Relaxed structures from a DFT study of an adlayer of SiH on Si/Ti-terminated C54-TiSi2(131) (axes a < b < c)

They can include metastable forms and reference structures, such as a clean host or a free molecule. Learned potentials proposed many of the starting structures, and made any amorphous part.

A slab (H9Si57Ti24), relaxed in rev-vdW-DF2 with the first 36 atoms held:
90
Lattice="11.2998 0 0 -0.3276 9.7828 0 0 0 25" pbc="T T F"
Ti 2.534 0.134 6.02
Si -0.004 1.211 6
Si 8.731 2.317 6.04
Ti 6.192 3.394 6.02
Si 3.653 4.472 6
Si 1.088 5.578 6.04
Ti 9.849 6.655 6.02
Si 7.311 7.733 6
Si 4.746 8.839 6.04
Si 6.667 0.95 6.575
Si 4.103 2.057 6.615
Ti 1.564 3.134 6.596
Si 10.325 4.211 6.575
Si 7.76 5.317 6.615
Ti 5.221 6.395 6.596
Si 2.682 7.472 6.575
Si 0.117 8.578 6.615
Ti 8.879 9.656 6.596
Si 4.083 0.167 8.302
Si 1.518 1.274 8.342
Ti 10.279 2.351 8.322
Si 7.74 3.428 8.302
Si 5.175 4.535 8.342
Ti 2.636 5.612 8.322
Si 0.098 6.689 8.302
Si 8.832 7.796 8.342
Ti 6.294 8.873 8.322
Si 8.189 1.013 8.918
Ti 5.651 2.09 8.898
Si 3.112 3.168 8.878
Si 0.547 4.274 8.918
Ti 9.308 5.351 8.898
Si 6.769 6.428 8.878
Si 4.204 7.535 8.918
Ti 1.666 8.612 8.898
Si 10.427 9.69 8.878
Si 5.612 0.207 10.602
Si 0.523 2.396 10.602
Si 9.27 3.468 10.602
Si 4.18 5.657 10.602
Si 1.628 6.729 10.602
Si 7.838 8.917 10.602
Ti 3.045 1.331 10.687
Ti 6.702 4.593 10.687
Ti 10.361 7.853 10.686
Si 0.948 0 11.235
Si 7.155 2.129 11.152
Si 4.605 3.261 11.235
Si 10.813 5.39 11.152
Si 8.263 6.521 11.234
Si 3.169 8.651 11.153
Ti 9.722 1.064 11.331
Ti 2.079 4.325 11.331
Ti 5.737 7.586 11.332
Si 4.712 1.192 12.746
Si 8.369 4.454 12.746
Si 0.727 7.714 12.746
Ti 7.138 0.25 12.888
Ti 10.795 3.511 12.89
Ti 3.154 6.772 12.889
Si 2.008 2.45 12.997
Si 5.667 5.711 12.997
Si 9.325 8.971 12.995
Ti 2.474 -0.001 13.441
Ti 6.131 3.259 13.441
Ti 9.787 6.52 13.441
Si 0.032 1.094 13.559
Si 8.551 2.196 13.599
Si 3.689 4.355 13.558
Si 0.908 5.457 13.601
Si 7.346 7.616 13.559
Si 4.566 8.718 13.602
Si 3.922 2.276 14.764
Si 7.583 5.537 14.766
Si -0.056 8.8 14.766
Si 10.165 2.551 15.241
Si 2.522 5.812 15.242
Si 6.181 9.071 15.244
Si 6.753 1.679 15.295
Si 10.407 4.94 15.297
Si 2.763 8.2 15.296
H 3.496 2.475 16.193
H 7.158 5.732 16.196
H 10.813 8.992 16.194
H 7.488 1.795 16.61
H 10.337 1.935 16.592
H -0.161 5.063 16.614
H 2.703 5.197 16.592
H 3.494 8.322 16.612
H 6.356 8.458 16.596

A slab (H9Si57Ti24), relaxed in rev-vdW-DF2 with the first 36 atoms held:
90
Lattice="11.2998 0 0 -0.3276 9.7828 0 0 0 25" pbc="T T F"
Ti 2.534 0.134 6.02
Si -0.004 1.211 6
Si 8.731 2.317 6.04
Ti 6.192 3.394 6.02
Si 3.653 4.472 6
Si 1.088 5.578 6.04
Ti 9.849 6.655 6.02
Si 7.311 7.733 6
Si 4.746 8.839 6.04
Si 6.667 0.95 6.575
Si 4.103 2.057 6.615
Ti 1.564 3.134 6.596
Si 10.325 4.211 6.575
Si 7.76 5.317 6.615
Ti 5.221 6.395 6.596
Si 2.682 7.472 6.575
Si 0.117 8.578 6.615
Ti 8.879 9.656 6.596
Si 4.083 0.167 8.302
Si 1.518 1.274 8.342
Ti 10.279 2.351 8.322
Si 7.74 3.428 8.302
Si 5.175 4.535 8.342
Ti 2.636 5.612 8.322
Si 0.098 6.689 8.302
Si 8.832 7.796 8.342
Ti 6.294 8.873 8.322
Si 8.189 1.013 8.918
Ti 5.651 2.09 8.898
Si 3.112 3.168 8.878
Si 0.547 4.274 8.918
Ti 9.308 5.351 8.898
Si 6.769 6.428 8.878
Si 4.204 7.535 8.918
Ti 1.666 8.612 8.898
Si 10.427 9.69 8.878
Si 5.634 0.212 10.608
Si 0.518 2.379 10.588
Si 9.28 3.455 10.611
Si 4.194 5.668 10.585
Ti 10.365 7.836 10.629
Si 7.842 8.9 10.603
Ti 3.049 1.332 10.688
Ti 6.712 4.598 10.7
Si 1.608 6.775 10.655
Si 10.818 5.385 11.094
Si 7.197 2.142 11.184
Si 4.616 3.264 11.237
Ti 2.104 4.324 11.226
Si 3.175 8.664 11.184
Si 0.632 9.744 11.235
Ti 9.722 1.028 11.322
Si 8.277 6.516 11.255
Ti 5.732 7.591 11.339
Si 4.758 1.204 12.769
Si 8.396 4.451 12.823
Ti 7.178 0.266 12.901
Si 1.917 2.509 12.94
Ti 10.801 3.529 12.905
Ti 3.155 6.789 12.899
Si 9.401 8.877 12.945
Si 5.585 5.722 12.995
Si 0.58 7.948 13.019
Si 0.95 5.594 13.14
Ti 6.153 3.281 13.43
Ti 2.536 0.112 13.471
Si -0.003 1.006 13.451
Si 3.611 4.37 13.495
Ti 9.816 6.45 13.461
Si 7.384 7.614 13.546
Si 8.686 2.202 13.556
Si 4.584 8.719 13.662
Si 3.801 2.307 14.698
Si 7.38 5.505 14.697
Si 6.273 9.101 15.233
Si 6.944 1.724 15.264
Si 0.109 4.935 15.265
Si 2.382 5.82 15.271
Si 2.705 8.217 15.257
Si 10.938 2.61 15.408
H 10.2 5.973 15.387
Si 1.08 0.678 15.54
H 3.621 2.544 16.167
H 7.407 5.593 16.195
H 9.871 2.427 16.445
H 7.779 1.749 16.522
H 3.098 5.292 16.484
H 0.011 9.548 16.492
H 3.422 8.337 16.582
H 6.407 8.501 16.596

A slab (H9Si57Ti24), relaxed in rev-vdW-DF2 with the first 36 atoms held:
90
Lattice="11.2998 0 0 -0.3276 9.7828 0 0 0 25" pbc="T T F"
Ti 2.534 0.134 6.02
Si -0.004 1.211 6
Si 8.731 2.317 6.04
Ti 6.192 3.394 6.02
Si 3.653 4.472 6
Si 1.088 5.578 6.04
Ti 9.849 6.655 6.02
Si 7.311 7.733 6
Si 4.746 8.839 6.04
Si 6.667 0.95 6.575
Si 4.103 2.057 6.615
Ti 1.564 3.134 6.596
Si 10.325 4.211 6.575
Si 7.76 5.317 6.615
Ti 5.221 6.395 6.596
Si 2.682 7.472 6.575
Si 0.117 8.578 6.615
Ti 8.879 9.656 6.596
Si 4.083 0.167 8.302
Si 1.518 1.274 8.342
Ti 10.279 2.351 8.322
Si 7.74 3.428 8.302
Si 5.175 4.535 8.342
Ti 2.636 5.612 8.322
Si 0.098 6.689 8.302
Si 8.832 7.796 8.342
Ti 6.294 8.873 8.322
Si 8.189 1.013 8.918
Ti 5.651 2.09 8.898
Si 3.112 3.168 8.878
Si 0.547 4.274 8.918
Ti 9.308 5.351 8.898
Si 6.769 6.428 8.878
Si 4.204 7.535 8.918
Ti 1.666 8.612 8.898
Si 10.427 9.69 8.878
Si 5.613 0.207 10.602
Si 0.523 2.395 10.602
Si 9.27 3.468 10.602
Si 4.18 5.656 10.601
Si 1.627 6.729 10.602
Si 7.838 8.917 10.602
Ti 3.046 1.331 10.686
Ti 6.703 4.592 10.686
Ti 10.36 7.853 10.686
Si 0.948 0 11.234
Si 7.155 2.129 11.153
Si 4.605 3.261 11.234
Si 10.812 5.39 11.153
Si 8.263 6.522 11.235
Si 3.17 8.651 11.152
Ti 9.722 1.065 11.332
Ti 2.079 4.325 11.332
Ti 5.737 7.586 11.331
Si 4.712 1.192 12.745
Si 8.37 4.452 12.747
Si 0.728 7.714 12.746
Ti 7.138 0.25 12.889
Ti 10.796 3.511 12.889
Ti 3.154 6.771 12.887
Si 2.011 2.45 12.997
Si 5.667 5.71 12.996
Si 9.325 8.971 12.997
Ti 6.131 3.26 13.44
Ti 9.788 6.52 13.441
Ti 2.146 9.781 13.441
Si 0.032 1.095 13.559
Si 8.55 2.195 13.604
Si 3.69 4.354 13.56
Si 0.91 5.457 13.6
Si 7.346 7.616 13.556
Si 4.566 8.717 13.6
Si 3.93 2.274 14.767
Si 7.581 5.538 14.763
Si -0.059 8.798 14.765
Si 10.165 2.549 15.243
Si 2.523 5.812 15.244
Si 6.177 9.072 15.243
Si 6.742 1.676 15.295
Si 10.407 4.939 15.296
Si 2.764 8.201 15.296
H 3.495 2.475 16.194
H 7.154 5.734 16.192
H 10.812 8.993 16.194
H 7.475 1.804 16.612
H 10.343 1.934 16.594
H -0.156 5.058 16.61
H 2.702 5.196 16.594
H 3.503 8.322 16.609
H 6.361 8.452 16.591

A slab (H12Si60Ti24), relaxed in rev-vdW-DF2 with the first 36 atoms held:
96
Lattice="11.2998 0 0 -0.3276 9.7828 0 0 0 25" pbc="T T F"
Ti 2.534 0.134 6.02
Si -0.004 1.211 6
Si 8.731 2.317 6.04
Ti 6.192 3.394 6.02
Si 3.653 4.472 6
Si 1.088 5.578 6.04
Ti 9.849 6.655 6.02
Si 7.311 7.733 6
Si 4.746 8.839 6.04
Si 6.667 0.95 6.575
Si 4.103 2.057 6.615
Ti 1.564 3.134 6.596
Si 10.325 4.211 6.575
Si 7.76 5.317 6.615
Ti 5.221 6.395 6.596
Si 2.682 7.472 6.575
Si 0.117 8.578 6.615
Ti 8.879 9.656 6.596
Si 4.083 0.167 8.302
Si 1.518 1.274 8.342
Ti 10.279 2.351 8.322
Si 7.74 3.428 8.302
Si 5.175 4.535 8.342
Ti 2.636 5.612 8.322
Si 0.098 6.689 8.302
Si 8.832 7.796 8.342
Ti 6.294 8.873 8.322
Si 8.189 1.013 8.918
Ti 5.651 2.09 8.898
Si 3.112 3.168 8.878
Si 0.547 4.274 8.918
Ti 9.308 5.351 8.898
Si 6.769 6.428 8.878
Si 4.204 7.535 8.918
Ti 1.666 8.612 8.898
Si 10.427 9.69 8.878
Si 5.627 0.21 10.624
Ti 3.068 1.309 10.648
Si 0.5 2.405 10.58
Si 4.19 5.665 10.596
Si 1.634 6.727 10.589
Si 7.83 8.918 10.622
Si 9.22 3.511 10.689
Ti 6.691 4.594 10.715
Ti 10.365 7.864 10.673
Si 10.816 5.379 11.13
Si 3.204 8.642 11.144
Si 0.961 0.019 11.176
Si 7.171 2.128 11.173
Si 4.596 3.251 11.23
Si 8.284 6.498 11.205
Ti 9.736 1.065 11.312
Ti 2.081 4.32 11.265
Ti 5.742 7.574 11.376
Si 0.757 7.78 12.674
Si 4.691 1.209 12.799
Si 1.918 2.392 12.801
Ti 7.135 0.238 12.9
Si 8.288 4.604 12.908
Ti 3.158 6.776 12.894
Ti 10.749 3.529 12.964
Si 9.314 8.977 12.964
Si 5.638 5.691 13.062
Ti 2.491 0.017 13.394
Si 8.613 2.255 13.405
Si 3.61 4.314 13.428
Si 0.993 5.487 13.396
Ti 9.879 6.566 13.431
Ti 6.117 3.235 13.506
Si 0.014 1.046 13.579
Si 7.43 7.552 13.615
Si 4.573 8.728 13.62
Si 3.7 2.325 14.789
Si 0.004 8.69 14.794
Si 10.816 5.054 15.231
Si 2.44 5.866 15.214
Si 6.26 8.877 15.242
Si 7.453 1.332 15.323
Si 2.601 8.203 15.29
Si 11.197 2.598 15.435
Si 6.385 5.142 15.374
Si 8.418 6.306 15.486
Si 5.786 2.836 16.028
H 5.273 5.786 16.176
H 10.796 9.061 16.167
H 8.53 1.284 16.365
H 10.23 2.219 16.519
Si 2.025 2.307 16.466
H 2.735 5.192 16.511
H 3.338 8.406 16.594
H -0.088 5.232 16.676
H 6.101 8.518 16.687
H 8.594 7.045 16.795
H 2.071 0.95 17.108
H 5.558 2.902 17.502
H 2.261 3.3 17.569

A slab (H12Si60Ti24), relaxed in rev-vdW-DF2 with the first 36 atoms held:
96
Lattice="11.2998 0 0 -0.3276 9.7828 0 0 0 25" pbc="T T F"
Ti 2.534 0.134 6.02
Si -0.004 1.211 6
Si 8.731 2.317 6.04
Ti 6.192 3.394 6.02
Si 3.653 4.472 6
Si 1.088 5.578 6.04
Ti 9.849 6.655 6.02
Si 7.311 7.733 6
Si 4.746 8.839 6.04
Si 6.667 0.95 6.575
Si 4.103 2.057 6.615
Ti 1.564 3.134 6.596
Si 10.325 4.211 6.575
Si 7.76 5.317 6.615
Ti 5.221 6.395 6.596
Si 2.682 7.472 6.575
Si 0.117 8.578 6.615
Ti 8.879 9.656 6.596
Si 4.083 0.167 8.302
Si 1.518 1.274 8.342
Ti 10.279 2.351 8.322
Si 7.74 3.428 8.302
Si 5.175 4.535 8.342
Ti 2.636 5.612 8.322
Si 0.098 6.689 8.302
Si 8.832 7.796 8.342
Ti 6.294 8.873 8.322
Si 8.189 1.013 8.918
Ti 5.651 2.09 8.898
Si 3.112 3.168 8.878
Si 0.547 4.274 8.918
Ti 9.308 5.351 8.898
Si 6.769 6.428 8.878
Si 4.204 7.535 8.918
Ti 1.666 8.612 8.898
Si 10.427 9.69 8.878
Si 0.51 2.404 10.6
Si 9.277 3.464 10.598
Si 4.172 5.662 10.614
Si 1.623 6.722 10.607
Si 7.82 8.938 10.607
Si 5.561 0.256 10.674
Ti 3.029 1.334 10.707
Ti 6.716 4.6 10.655
Ti 10.357 7.848 10.671
Si 7.167 2.13 11.14
Si 3.172 8.626 11.13
Si 4.616 3.264 11.218
Si 10.827 5.396 11.168
Si 8.258 6.549 11.245
Si 0.615 9.759 11.197
Ti 9.713 1.053 11.299
Ti 2.104 4.303 11.291
Ti 5.737 7.599 11.275
Si 8.384 4.493 12.7
Si 0.72 7.733 12.727
Ti 7.082 0.275 12.924
Si 4.612 1.378 12.879
Si 5.627 5.757 12.944
Si 1.978 2.46 13.031
Ti 10.766 3.561 12.952
Ti 3.155 6.751 12.969
Si 9.257 8.982 12.995
Si 4.562 8.771 13.345
Si 0.023 1.04 13.431
Ti 6.224 3.336 13.374
Si 1.028 5.412 13.444
Si 3.802 4.31 13.543
Ti 9.837 6.536 13.528
Si 7.295 7.643 13.53
Ti 2.095 9.768 13.476
Si 8.592 2.184 13.579
Si 7.467 5.561 14.719
Si -0.103 8.707 14.861
Si 10.337 2.269 15.176
Si 6.756 1.694 15.265
Si 2.749 1.859 15.325
Si 10.04 4.696 15.332
Si 6.119 9.093 15.274
Si 2.196 5.931 15.432
Si 4.72 3.08 15.491
Si 3.904 7.691 15.463
Si -0.009 6.52 16.039
Si 2.214 9.253 15.958
H 10.501 9.387 16.016
H 6.998 5.763 16.134
H 1.616 2.372 16.193
H 9.009 4.299 16.381
H 2.747 4.905 16.374
H 7.551 1.901 16.526
H 4.729 6.903 16.469
H 6.771 8.567 16.523
H 10.273 1.912 16.625
H 4.906 3.834 16.782
H 10.875 6.998 17.404
H 1.734 9.387 17.372

A slab (H12Si60Ti24), relaxed in rev-vdW-DF2 with the first 36 atoms held:
96
Lattice="11.2998 0 0 -0.3276 9.7828 0 0 0 25" pbc="T T F"
Ti 2.534 0.134 6.02
Si -0.004 1.211 6
Si 8.731 2.317 6.04
Ti 6.192 3.394 6.02
Si 3.653 4.472 6
Si 1.088 5.578 6.04
Ti 9.849 6.655 6.02
Si 7.311 7.733 6
Si 4.746 8.839 6.04
Si 6.667 0.95 6.575
Si 4.103 2.057 6.615
Ti 1.564 3.134 6.596
Si 10.325 4.211 6.575
Si 7.76 5.317 6.615
Ti 5.221 6.395 6.596
Si 2.682 7.472 6.575
Si 0.117 8.578 6.615
Ti 8.879 9.656 6.596
Si 4.083 0.167 8.302
Si 1.518 1.274 8.342
Ti 10.279 2.351 8.322
Si 7.74 3.428 8.302
Si 5.175 4.535 8.342
Ti 2.636 5.612 8.322
Si 0.098 6.689 8.302
Si 8.832 7.796 8.342
Ti 6.294 8.873 8.322
Si 8.189 1.013 8.918
Ti 5.651 2.09 8.898
Si 3.112 3.168 8.878
Si 0.547 4.274 8.918
Ti 9.308 5.351 8.898
Si 6.769 6.428 8.878
Si 4.204 7.535 8.918
Ti 1.666 8.612 8.898
Si 10.427 9.69 8.878
Si 0.512 2.403 10.582
Si 9.265 3.47 10.601
Si 4.175 5.667 10.618
Si 1.615 6.732 10.627
Si 7.828 8.928 10.602
Si 5.567 0.253 10.666
Ti 3.033 1.336 10.699
Ti 6.723 4.612 10.682
Ti 10.367 7.853 10.671
Si 7.165 2.13 11.13
Si 3.174 8.628 11.124
Si 4.618 3.268 11.21
Si 10.819 5.405 11.152
Si 0.616 9.765 11.195
Ti 9.713 1.054 11.283
Ti 2.107 4.298 11.264
Si 8.276 6.547 11.272
Ti 5.746 7.596 11.267
Si 8.415 4.522 12.778
Si 0.713 7.764 12.766
Ti 7.076 0.262 12.919
Si 4.617 1.397 12.875
Ti 10.787 3.545 12.881
Si 1.989 2.473 12.997
Si 5.602 5.768 12.958
Ti 3.158 6.757 13.012
Si 9.26 8.977 12.976
Si 4.557 8.796 13.29
Si 0.025 1.068 13.375
Ti 6.213 3.345 13.365
Si 1.058 5.412 13.363
Ti 2.43 0.019 13.478
Si 8.558 2.199 13.517
Si 7.308 7.644 13.544
Si 3.79 4.298 13.556
Ti 9.867 6.54 13.58
Si 7.383 5.546 14.698
Si -0.143 8.855 14.858
Si 10.227 2.221 15.089
Si 10.984 4.593 15.198
Si 6.74 1.704 15.26
Si 2.756 1.857 15.299
Si 6.114 9.107 15.291
Si 2.205 6.024 15.405
Si 4.72 3.083 15.5
Si 3.991 7.743 15.465
Si 2.193 9.197 15.938
Si 0.036 6.812 15.989
H 10.451 9.543 16.008
H 1.651 2.323 16.223
H 7.203 5.636 16.188
H 2.712 5.05 16.426
H 7.574 1.926 16.494
H 0.302 4.171 16.515
H 4.71 6.871 16.488
H 6.853 8.595 16.5
H 10.203 2.085 16.576
H 4.893 3.846 16.788
H 10.905 6.853 17.426
H 1.807 9.462 17.363

A slab (H12Si60Ti24), relaxed in rev-vdW-DF2 with the first 36 atoms held:
96
Lattice="11.2998 0 0 -0.3276 9.7828 0 0 0 25" pbc="T T F"
Ti 2.534 0.134 6.02
Si -0.004 1.211 6
Si 8.731 2.317 6.04
Ti 6.192 3.394 6.02
Si 3.653 4.472 6
Si 1.088 5.578 6.04
Ti 9.849 6.655 6.02
Si 7.311 7.733 6
Si 4.746 8.839 6.04
Si 6.667 0.95 6.575
Si 4.103 2.057 6.615
Ti 1.564 3.134 6.596
Si 10.325 4.211 6.575
Si 7.76 5.317 6.615
Ti 5.221 6.395 6.596
Si 2.682 7.472 6.575
Si 0.117 8.578 6.615
Ti 8.879 9.656 6.596
Si 4.083 0.167 8.302
Si 1.518 1.274 8.342
Ti 10.279 2.351 8.322
Si 7.74 3.428 8.302
Si 5.175 4.535 8.342
Ti 2.636 5.612 8.322
Si 0.098 6.689 8.302
Si 8.832 7.796 8.342
Ti 6.294 8.873 8.322
Si 8.189 1.013 8.918
Ti 5.651 2.09 8.898
Si 3.112 3.168 8.878
Si 0.547 4.274 8.918
Ti 9.308 5.351 8.898
Si 6.769 6.428 8.878
Si 4.204 7.535 8.918
Ti 1.666 8.612 8.898
Si 10.427 9.69 8.878
Si 0.514 2.425 10.606
Si 4.177 5.655 10.606
Si 1.633 6.71 10.575
Si 7.812 8.918 10.598
Si 5.585 0.245 10.68
Ti 3.045 1.339 10.672
Si 9.221 3.516 10.666
Ti 6.7 4.596 10.686
Ti 10.36 7.846 10.655
Si 10.825 5.377 11.146
Si 0.928 0.026 11.198
Ti 9.724 1.075 11.202
Si 7.159 2.132 11.186
Si 4.621 3.239 11.195
Si 8.278 6.499 11.189
Si 3.195 8.656 11.154
Ti 2.091 4.317 11.343
Ti 5.733 7.569 11.318
Si 0.753 7.726 12.685
Si 4.604 1.309 12.84
Ti 10.769 3.517 12.934
Si 8.341 4.581 12.855
Ti 3.162 6.758 12.897
Si 9.242 9.047 12.912
Ti 7.092 0.28 12.991
Si 5.672 5.703 13.011
Si 1.952 2.476 13.066
Si -0.015 1.064 13.341
Si 8.668 2.149 13.402
Ti 9.881 6.62 13.379
Ti 2.114 9.742 13.394
Si 7.45 7.547 13.528
Si 4.598 8.734 13.522
Ti 6.182 3.253 13.642
Si 3.722 4.283 13.566
Si 0.977 5.458 13.556
Si -0.227 8.803 14.635
Si 10.577 4.997 15.246
Si 2.654 5.718 15.206
Si 2.852 8.193 15.192
Si 6.293 8.729 15.207
Si 2.636 1.519 15.294
Si 6.572 5.239 15.311
Si 6.502 1.357 15.396
Si 9.931 2.708 15.354
Si 4.44 2.93 15.499
Si 8.529 6.482 15.484
Si 7.727 3.171 16.059
H 10.792 9.083 16.087
H 5.521 5.649 16.323
H 5.415 1.014 16.432
H 1.628 1.785 16.391
H 10.638 1.935 16.423
H -0.02 5.177 16.565
H 3.46 8.287 16.567
H 2.52 5.414 16.663
H 6.183 8.398 16.66
H 8.691 7.222 16.789
H 4.575 3.525 16.88
H 7.423 3.59 17.478

A slab (H15Si63Ti24), relaxed in rev-vdW-DF2 with the first 36 atoms held:
102
Lattice="11.2998 0 0 -0.3276 9.7828 0 0 0 25" pbc="T T F"
Ti 2.534 0.134 6.02
Si -0.004 1.211 6
Si 8.731 2.317 6.04
Ti 6.192 3.394 6.02
Si 3.653 4.472 6
Si 1.088 5.578 6.04
Ti 9.849 6.655 6.02
Si 7.311 7.733 6
Si 4.746 8.839 6.04
Si 6.667 0.95 6.575
Si 4.103 2.057 6.615
Ti 1.564 3.134 6.596
Si 10.325 4.211 6.575
Si 7.76 5.317 6.615
Ti 5.221 6.395 6.596
Si 2.682 7.472 6.575
Si 0.117 8.578 6.615
Ti 8.879 9.656 6.596
Si 4.083 0.167 8.302
Si 1.518 1.274 8.342
Ti 10.279 2.351 8.322
Si 7.74 3.428 8.302
Si 5.175 4.535 8.342
Ti 2.636 5.612 8.322
Si 0.098 6.689 8.302
Si 8.832 7.796 8.342
Ti 6.294 8.873 8.322
Si 8.189 1.013 8.918
Ti 5.651 2.09 8.898
Si 3.112 3.168 8.878
Si 0.547 4.274 8.918
Ti 9.308 5.351 8.898
Si 6.769 6.428 8.878
Si 4.204 7.535 8.918
Ti 1.666 8.612 8.898
Si 10.427 9.69 8.878
Si 0.512 2.395 10.557
Si 4.189 5.673 10.616
Si 1.612 6.745 10.626
Ti 10.374 7.844 10.643
Si 7.812 8.924 10.596
Si 5.557 0.243 10.684
Ti 3.042 1.338 10.685
Si 9.21 3.505 10.663
Ti 6.721 4.611 10.706
Si 7.122 2.124 11.102
Si 10.82 5.377 11.108
Ti 9.732 1.045 11.204
Si 4.614 3.268 11.224
Ti 2.09 4.307 11.209
Si 8.283 6.53 11.232
Si 3.188 8.643 11.151
Si 0.631 9.762 11.174
Ti 5.748 7.585 11.361
Si 0.709 7.796 12.757
Ti 7.144 0.313 12.939
Si 4.617 1.37 12.88
Si 1.965 2.48 12.932
Ti 10.791 3.514 12.879
Si 9.232 9.008 12.926
Si 8.304 4.731 12.96
Si 5.592 5.698 12.995
Ti 3.16 6.765 12.959
Si 8.583 2.337 13.139
Si 1.028 5.462 13.244
Si 0.014 1.045 13.287
Si 4.643 8.833 13.444
Ti 2.421 0.016 13.463
Si 3.672 4.238 13.457
Si 7.363 7.662 13.466
Ti 6.17 3.309 13.611
Ti 9.9 6.595 13.83
Si 10.995 8.873 14.784
Si 10.298 2.241 15.05
Si 8.147 1.108 15.243
Si 2.678 1.865 15.2
Si -0.06 4.533 15.189
Si 2.399 5.783 15.266
Si 5.925 0.125 15.42
Si 6.118 5.245 15.373
Si 3.637 7.873 15.36
Si 7.747 6.967 15.634
Si 4.893 2.224 15.688
Si 7.552 3.339 15.951
Si 0.449 6.968 16.036
Si 1.809 9.154 15.974
H 10.381 9.507 16.011
H 1.629 2.424 16.121
Si 9.108 5.112 16.068
H 8.695 0.33 16.43
H 2.928 4.981 16.419
H 5.059 5.315 16.433
H 10.742 2.019 16.468
H 0.596 4.153 16.487
H 4.451 7.442 16.55
H 6.045 9.066 16.58
H 7.762 7.81 16.869
H 4.985 2.657 17.134
H 7.187 3.24 17.411
H -0.049 6.845 17.448
H 1.725 9.722 17.362
H 9.405 5.383 17.523

A slab (H15Si63Ti24), relaxed in rev-vdW-DF2 with the first 36 atoms held:
102
Lattice="11.2998 0 0 -0.3276 9.7828 0 0 0 25" pbc="T T F"
Ti 2.534 0.134 6.02
Si -0.004 1.211 6
Si 8.731 2.317 6.04
Ti 6.192 3.394 6.02
Si 3.653 4.472 6
Si 1.088 5.578 6.04
Ti 9.849 6.655 6.02
Si 7.311 7.733 6
Si 4.746 8.839 6.04
Si 6.667 0.95 6.575
Si 4.103 2.057 6.615
Ti 1.564 3.134 6.596
Si 10.325 4.211 6.575
Si 7.76 5.317 6.615
Ti 5.221 6.395 6.596
Si 2.682 7.472 6.575
Si 0.117 8.578 6.615
Ti 8.879 9.656 6.596
Si 4.083 0.167 8.302
Si 1.518 1.274 8.342
Ti 10.279 2.351 8.322
Si 7.74 3.428 8.302
Si 5.175 4.535 8.342
Ti 2.636 5.612 8.322
Si 0.098 6.689 8.302
Si 8.832 7.796 8.342
Ti 6.294 8.873 8.322
Si 8.189 1.013 8.918
Ti 5.651 2.09 8.898
Si 3.112 3.168 8.878
Si 0.547 4.274 8.918
Ti 9.308 5.351 8.898
Si 6.769 6.428 8.878
Si 4.204 7.535 8.918
Ti 1.666 8.612 8.898
Si 10.427 9.69 8.878
Si 0.491 2.399 10.563
Si 4.162 5.648 10.575
Ti 10.384 7.853 10.643
Si 7.834 8.923 10.619
Si 5.564 0.242 10.674
Ti 3.062 1.336 10.68
Si 9.22 3.502 10.677
Ti 6.712 4.596 10.676
Si 1.585 6.766 10.689
Si 7.176 2.097 11.121
Si 10.831 5.37 11.137
Ti 9.724 1.049 11.233
Si 4.623 3.251 11.241
Ti 2.092 4.312 11.222
Si 8.286 6.53 11.178
Ti 5.755 7.574 11.21
Si 3.19 8.637 11.168
Si 0.646 9.762 11.183
Si 8.307 4.68 12.822
Ti 7.13 0.193 12.935
Si 4.708 1.307 12.89
Si 1.863 2.467 12.852
Ti 10.696 3.494 12.937
Si 5.537 5.741 12.862
Ti 3.09 6.71 12.949
Si 0.669 7.856 12.871
Si 9.322 8.972 12.936
Si 0.042 0.938 13.437
Si 8.502 2.228 13.354
Si 0.904 5.392 13.403
Si 7.331 7.485 13.4
Si 4.649 8.611 13.378
Si 3.656 4.191 13.545
Ti 2.53 0.1 13.601
Ti 6.201 3.383 13.557
Ti 9.857 6.626 13.735
Si 10.268 2.163 15.126
Si 2.49 2.365 15.12
Si 6.192 5.712 15.13
Si 8.398 0.56 15.207
Si 2.357 5.645 15.236
Si 2.665 8 15.236
Si 9.92 4.574 15.296
Si 5.846 9.268 15.283
Si 4.799 3.039 15.59
Si 0.665 9.444 15.645
Si 4.158 0.719 15.706
Si 7.596 3.77 15.666
Si 8.333 6.4 15.741
Si 9.7 8.662 15.681
Si 0.293 6.875 15.752
H 5.122 5.982 16.144
H 1.52 2.721 16.21
H 7.884 1.192 16.5
H 6.249 8.416 16.458
H 10.639 2.071 16.581
H 10.687 4.563 16.598
H 2.85 5.212 16.584
H 3.397 7.998 16.559
H 4.676 3.673 16.95
H 1.3 0.143 17.043
H 3.673 0.616 17.134
H 7.266 3.707 17.142
H 8.414 6.463 17.242
H 0.032 6.717 17.228
H 9.58 8.47 17.182
